Relaxed surfaces of Cs3Bi2V2NbO12 (Cc)

Miller indices refer to the conventional cell with roughly a = 15.2 Å, b = 14.3 Å, c = 7.4 Å, beta = 113.8°. A slab's termination, or an adsorbate's site, needn't be the most stable one. Unless it was free, the lattice is the bulk crystal's, which may come from another functional.

A (110) slab (8 Bi, 12 Cs, 4 Nb, 48 O and 8 V atoms), relaxed in r2SCAN with the first 44 atoms held:
80
Lattice="7.4776 0 0 3.0216 9.9685 0 0 0 35.8405" pbc="T T F"
Cs 1.943 0.23 12.819
O 8.528 6.584 12.841
O 1.913 3.479 13.182
Cs 8.703 9.8 13.201
O 6.615 4.417 13.521
Bi 4.048 3.696 13.612
O 5.826 7.408 13.855
V 7.969 3.49 14.237
O 7.474 1.897 14.483
O 3.735 1.426 14.935
O 3.593 6.044 14.887
V 4.642 7.31 15.188
O 3.718 8.823 15.293
O 8.424 4.112 15.697
Cs 8.305 7.134 15.715
O 5.652 0.062 16.463
V 4.231 1.115 16.516
O 5.428 7.005 16.613
Bi 0.309 0.483 16.696
O 4.685 2.549 17.198
O 2.877 0.362 17.414
Cs 3.182 4.983 17.69
Cs 6.921 4.504 18.15
O 3.302 8.918 18.26
O 8.605 6.895 18.741
O 7.331 1.66 19.095
Bi 5.765 8.927 19.167
Nb 9.295 8.411 19.383
O 7.811 9.562 19.55
O 1.689 3.345 20.126
O 4.866 5.476 20.103
Cs 4.566 2.442 20.218
O 2.087 0.572 20.416
V 0.903 1.909 20.373
O 9.893 8.01 21.068
O 6.154 7.755 21.313
Nb 5.556 6.055 21.644
O 7.456 1.952 21.888
O 7.041 4.912 22.104
Bi 2.026 5.818 22.151
O 4.072 6.175 22.801
Cs 7.986 9.79 22.779
O 4.935 3.071 23.142
Cs 4.247 9.392 23.161
Cs 4.539 4.996 8.126
O 5.694 7.381 8.746
O 8.142 9.21 8.833
O 4.521 2.308 9.209
Bi 10.272 9.365 9.378
Nb 6.435 8.807 9.529
O 2.022 0.105 9.579
Cs 1.711 2.941 10.095
O 1.893 5.856 10.108
O 6.294 3.881 10.381
O 6.752 1.101 10.528
V 5.513 2.425 10.51
O 3.013 8.255 11.223
O 6.748 8.342 11.305
Nb 2.495 6.476 11.64
O 4.491 2.374 11.979
O 3.964 5.364 12.14
Bi 6.467 6.23 12.15
Bi 7.104 3.249 23.572
O 2.266 3.958 23.576
O 8.775 6.946 23.844
V 3.612 3.096 24.28
O 6.869 1.173 24.564
O 3.178 1.409 24.651
O 6.445 5.71 24.874
V 7.527 6.939 25.128
O 6.599 8.489 25.188
O 4.111 3.762 25.684
Cs 3.64 6.686 25.844
V 7.103 0.785 26.221
O 3.94 9.604 26.274
Bi 3.345 0.215 26.412
O 8.229 6.651 26.586
O 5.504 0.255 26.779
O 7.621 2.153 26.993
Cs 6.425 4.507 27.626

A (010) slab (8 Bi, 12 Cs, 4 Nb, 48 O and 8 V atoms), relaxed in r2SCAN with the first 36 atoms held:
80
Lattice="7.4776 0 0 -1.4343 13.806 0 0 0 30.4101" pbc="T T F"
O 3.593 5.562 12.167
O 6.615 3.451 12.395
O 3.302 9.986 12.429
O 5.428 7.473 12.669
O 4.435 0.877 12.776
O 1.913 2.557 12.836
O 5.109 12.665 12.751
O 0.333 11.363 12.858
Bi 4.048 3.017 12.978
Bi 5.765 10.646 13.05
V 0.492 3.325 13.559
Nb 1.817 10.445 13.572
O 0.947 4.809 14.122
O 1.127 8.932 14.222
Cs 1.943 0.044 14.929
O -0.004 2.399 14.878
Cs 3.182 6.851 14.873
O 2.415 11.383 15.028
O 6.154 11.383 15.382
Cs 5.681 0.044 15.481
O 3.735 2.399 15.532
Cs -0.557 6.851 15.537
O 4.866 8.932 16.188
O 4.685 4.809 16.288
Nb 5.556 10.445 16.838
V 4.231 3.325 16.851
Bi 0.309 3.017 17.432
Bi 2.026 10.646 17.36
O 0.696 0.877 17.635
O 5.652 2.557 17.574
O 4.072 11.363 17.552
O 1.689 7.473 17.741
O 1.37 12.665 17.659
O 2.877 3.451 18.016
O -0.437 9.986 17.981
O -0.146 5.562 18.244
Cs 1.451 6.933 8.18
Cs 2.577 13.545 8.216
O 3.324 4.572 8.34
O -0.642 9.112 8.52
O 2.243 1.93 8.828
O 0.264 11.598 9.017
Nb 2.642 3.507 9.581
V -0.191 10.159 9.699
O 1.004 4.345 10.141
Bi 6.398 3.694 10.279
Bi 3.409 9.898 10.343
O 5.874 5.722 10.538
O 3.706 7.773 10.464
O 1.271 9.454 10.461
O 6.125 0.657 10.584
O 4.111 3.1 10.842
O 5.855 10.353 10.859
O 2.924 12.466 10.99
Cs 0.067 13.776 11.034
V 4.656 6.646 11.454
V 3.931 13.574 11.754
Cs 0.842 6.864 11.882
Cs 4.581 6.864 18.528
V 0.192 13.574 18.657
V 0.917 6.646 18.956
O -0.815 12.466 19.42
Cs 3.806 13.776 19.376
O 0.373 3.1 19.568
O 2.116 10.353 19.551
O 2.386 0.657 19.826
O 2.136 5.722 19.872
O -0.033 7.773 19.947
O 5.01 9.454 19.95
Bi 2.66 3.694 20.131
Bi -0.33 9.898 20.067
O 4.743 4.345 20.269
V 3.548 10.159 20.711
Nb 6.381 3.507 20.829
O 4.003 11.598 21.393
O 5.982 1.93 21.583
O 3.097 9.112 21.89
O -0.415 4.572 22.07
Cs 5.19 6.933 22.231
Cs -1.162 13.545 22.194

A (22-1) slab (12 Bi, 18 Cs, 6 Nb, 72 O and 12 V atoms), relaxed in r2SCAN with the first 46 atoms held:
120
Lattice="10.4164 0 0 -3.8524 15.0646 0 0 0 30.5864" pbc="T T F"
O 9.749 0.783 12.665
Bi 4.022 11.379 12.934
Bi 0.895 13.515 12.921
O -0.789 8.914 13.002
O 4.25 1.918 13.247
O 1.907 9.698 13.151
Cs 4.584 4.896 13.269
Bi 8.182 7.354 13.498
O -0.047 11.687 13.528
Cs 7.24 2.287 13.726
V 0.39 9.976 13.798
O -0.515 3.509 13.913
O 6.285 10.773 14.163
O 1.808 5.194 14.32
O 2.587 13.125 14.351
Cs -3.17 13.664 14.399
O 1.695 1.547 14.533
O -0.041 14.476 14.636
Nb 3.496 1.268 14.729
O 7.187 5.185 14.783
Nb 0.157 4.935 14.947
O -0.759 6.634 14.946
Cs 3.041 7.78 15.198
O 0.455 9.665 15.423
O 7.552 8.75 15.683
V 6.439 10.151 15.723
V 3.082 13.826 15.923
O 6.532 0.481 16.033
O 4.749 13.654 16.099
O 4.159 2.279 16.233
O 4.935 9.715 16.246
Cs 9.633 1.45 16.402
V 6.644 5.04 16.358
O 5.042 5.455 16.394
Cs -0.503 12.297 16.545
O 0.367 4.338 16.666
O 7.035 11.436 16.783
O 6.871 3.364 16.902
Bi -1.482 7.8 17.183
O 2.355 13.052 17.187
O 7.58 6.152 17.396
Bi 5.705 1.683 17.665
Bi 2.578 3.819 17.653
O -2.958 14.283 17.733
O 2.081 7.287 17.979
Cs 2.415 10.265 18
Cs -0.008 12.826 7.453
O 1.131 3.503 8.422
O 3.705 4.768 8.538
O 2.472 11.699 8.463
Bi 3.346 7.425 8.714
Cs 5.271 12.398 8.966
Bi -0.332 2.127 9.196
O 1.625 6.313 9.175
O -2.388 13.363 9.199
V 2.204 4.6 9.252
O 8.488 5.17 9.425
Cs -1.029 7.974 9.43
O -0.028 14.968 9.353
O 2.286 8.994 9.624
O 0.101 10.959 9.82
Nb 1.889 10.85 9.928
O 9.032 0.059 10.048
Cs 5.136 2.418 10.123
Nb -1.588 14.654 10.183
O 1.223 1.26 10.262
O 4.443 7.285 10.452
O 2.375 4.17 10.85
O -0.759 3.208 10.967
V 8.547 4.712 10.996
O 7.017 8.306 11.247
O 4.854 10.086 11.334
O 7.042 4.262 11.497
V 5.363 8.408 11.522
O 2.525 11.87 11.45
Cs -2.4 11.176 11.557
V 4.858 14.781 11.68
O -1.237 14.019 11.898
O 7.131 0.052 11.966
O -1.256 6.042 11.988
Cs 1.581 7.006 11.996
O 5.174 13.077 12.062
Bi 0.769 2.388 12.586
O 5.103 7.898 13.062
Bi 5.852 12.732 18.084
O -0.282 14.949 18.121
O 1.708 1.946 18.298
Cs 5.248 7.725 18.445
V 2.022 0.221 18.615
O 7.895 8.919 18.712
O 7.807 1.133 18.754
O 4.25 3.546 19.088
O -0.301 10.861 19.092
O -0.474 6.821 19.191
Cs 8.825 3.971 19.26
O 1.538 4.709 19.371
Nb 1.322 6.588 19.436
O 5.114 10.714 19.36
Nb -1.953 10.48 19.655
O -2.955 12.209 19.658
O 5.405 14.028 20.121
V 8.248 0.534 20.324
O -1.979 14.925 20.269
O 3.741 6.171 20.378
V 4.663 4.584 20.486
O 6.265 4.995 20.514
Cs 1.037 13.329 20.491
V 4.557 10.61 20.958
O 3.002 11.093 20.971
O 9.222 1.634 21.108
O 1.597 7.607 21.101
O 6.897 0.206 21.188
O 4.62 8.852 21.431
O -1.866 10.063 21.37
Bi 6.865 13.281 21.375
Cs 1.608 2.502 21.547
Cs 8.016 7.256 21.532
O 4.199 3.948 21.922
O 5.556 11.667 21.928
Bi 3.381 7.317 22.074

A (31-2) slab (16 Bi, 24 Cs, 8 Nb, 96 O and 16 V atoms), relaxed in r2SCAN with the first 78 atoms held:
160
Lattice="10.9191 0 0 0.1599 19.9879 0 0 0 31.1685" pbc="T T F"
O 0.999 13.384 12.594
O 4.056 0.716 12.732
O 6.874 5.277 12.773
O 3.094 3.442 12.948
O 6.618 8.262 12.869
Cs 4.809 17.842 12.989
V 4.86 8.385 13.087
O 9.331 18.646 13.249
Bi 8.262 6.889 13.295
O 9.681 9.119 13.403
O 4.469 14.84 13.413
O 9.522 4.504 13.556
O 1.413 10.097 13.568
V 8.845 17.097 13.703
O 4.26 7.013 13.794
O 7.228 14.064 13.842
Nb 3.341 1.977 13.938
O 9.738 1.739 14.018
O 4.466 9.806 14.094
Bi 3.119 11.474 14.073
Cs 6.921 0.479 14.229
Bi 0.196 0.076 14.348
Cs 1.368 5.51 14.262
Cs 7.365 10.867 14.359
Cs 1.885 15.978 14.419
V 10.933 9.454 14.482
O 7.303 17.222 14.563
V 9.322 3.317 14.718
Nb 5.572 14.304 14.71
O 9.968 16.5 14.756
O 1.691 1.591 14.862
Cs 9.92 13.477 14.853
O 2.686 18.838 14.994
O 4.649 2.409 15.147
Bi 5.877 4.558 15.092
O 4.961 12.656 15.23
O 7.619 3.318 15.255
O 0.396 8.054 15.269
O 7.104 6.362 15.641
O 10.343 10.612 15.684
O 10.312 3.67 15.996
O 2.61 10.991 16.134
O 5.428 15.551 16.175
O 1.648 13.716 16.35
O 5.172 18.536 16.271
Cs 3.204 8.129 16.391
V 3.414 18.659 16.489
O 7.725 8.932 16.651
Bi 6.816 17.163 16.697
O 2.863 5.127 16.815
O 8.236 19.393 16.805
O 10.726 0.384 16.97
O 8.077 14.778 16.958
V 7.239 7.383 17.105
O 5.622 4.351 17.244
O 2.814 17.288 17.196
Nb 1.895 12.251 17.34
O 8.292 12.013 17.42
O 2.86 0.092 17.496
Bi 1.513 1.76 17.475
Cs 5.475 10.753 17.631
Cs 10.841 15.784 17.664
Cs 5.759 1.153 17.761
Cs 0.28 6.264 17.821
Bi 9.669 10.35 17.75
V 9.487 19.729 17.884
O 5.697 7.508 17.965
Nb 3.966 4.59 18.112
V 7.876 13.591 18.12
O 8.362 6.787 18.158
Cs 8.314 3.764 18.255
O 0.245 11.866 18.264
O 1.08 9.125 18.395
O 3.203 12.684 18.548
Bi 4.432 14.833 18.494
O 3.356 2.942 18.632
O 6.173 13.592 18.656
O 9.869 18.328 18.67
O 5.583 17.828 8.422
Cs 8.507 5.674 8.454
O 5.432 10.535 9.487
O 8.22 17.822 9.538
Cs 3.318 15.692 9.619
O 10.888 8.556 9.833
O 4.754 13.32 9.793
V 6.444 17.861 9.791
O 6.022 4.755 9.916
O 0.292 5.803 9.862
O 10.957 14.301 10.218
Bi 9.826 16.622 10.233
O 11.046 18.402 10.288
O 2.825 19.564 10.344
Cs 8.315 9.99 10.472
O 8.524 3.622 10.578
Nb 4.878 11.752 10.635
Bi 4.581 1.002 10.715
Cs 3.419 5.925 10.737
O 6.009 16.561 10.721
O 6.079 19.403 10.74
Cs 8.754 0.546 10.753
V 10.756 7.148 10.76
O 0.359 11.437 10.755
V 1.517 18.972 11.241
Cs 0.339 3.297 11.34
Nb 6.906 4.007 11.273
O 9.037 6.947 11.29
Bi 1.663 9.78 11.287
V 10.896 13.044 11.348
O 6.128 2.299 11.634
O 4.074 8.573 11.637
O 3.239 11.292 11.632
Bi 7.348 13.953 11.719
O 6.371 12.08 11.85
O 0.955 7.403 12.017
O 9.197 12.947 11.955
O 2 17.676 12.112
O 8.914 16.176 12.151
O 0.805 0.299 12.299
O 5.724 16.693 19.014
O 8.77 0.953 19.065
O 8.841 13.942 19.435
O 1.122 1.315 19.606
O 10.853 4.008 19.574
O 3.671 5.671 19.722
O 3.625 8.893 19.688
O 0.971 14.229 19.826
V 1.833 8.989 19.882
Cs 1.897 18.322 19.859
Bi 5.41 7.726 20.027
O 6.544 9.521 20.037
O 6.674 19.396 20.018
O 9.273 10.689 20.137
O 6.645 5.213 20.397
V 5.931 17.831 20.419
Bi 10.994 12.156 20.539
O 3.956 14.68 20.608
Nb 0.432 2.704 20.664
O 1.312 7.613 20.658
O 1.443 10.485 20.727
O 6.763 2.378 20.809
Bi 8.052 0.725 21.013
V 7.852 10.149 21.11
O 4.459 18.213 21.068
Nb 2.125 14.606 21.24
Cs 9.659 16.476 21.167
Cs 3.982 1.133 21.305
V 6.434 4.017 21.538
Cs 9.375 6.388 21.523
Cs 4.183 11.405 21.467
O 9.884 2.063 21.562
O 6.896 17.125 21.577
O 1.86 3.502 21.703
Bi 3.036 5.231 21.689
Cs 6.671 14.251 21.749
O 1.505 16.135 21.949
O 7.217 11.42 21.96
O 4.71 4.062 22.075
O 8.261 8.933 22.128
O 1.75 13.103 22.222
O 7.445 4.317 22.763
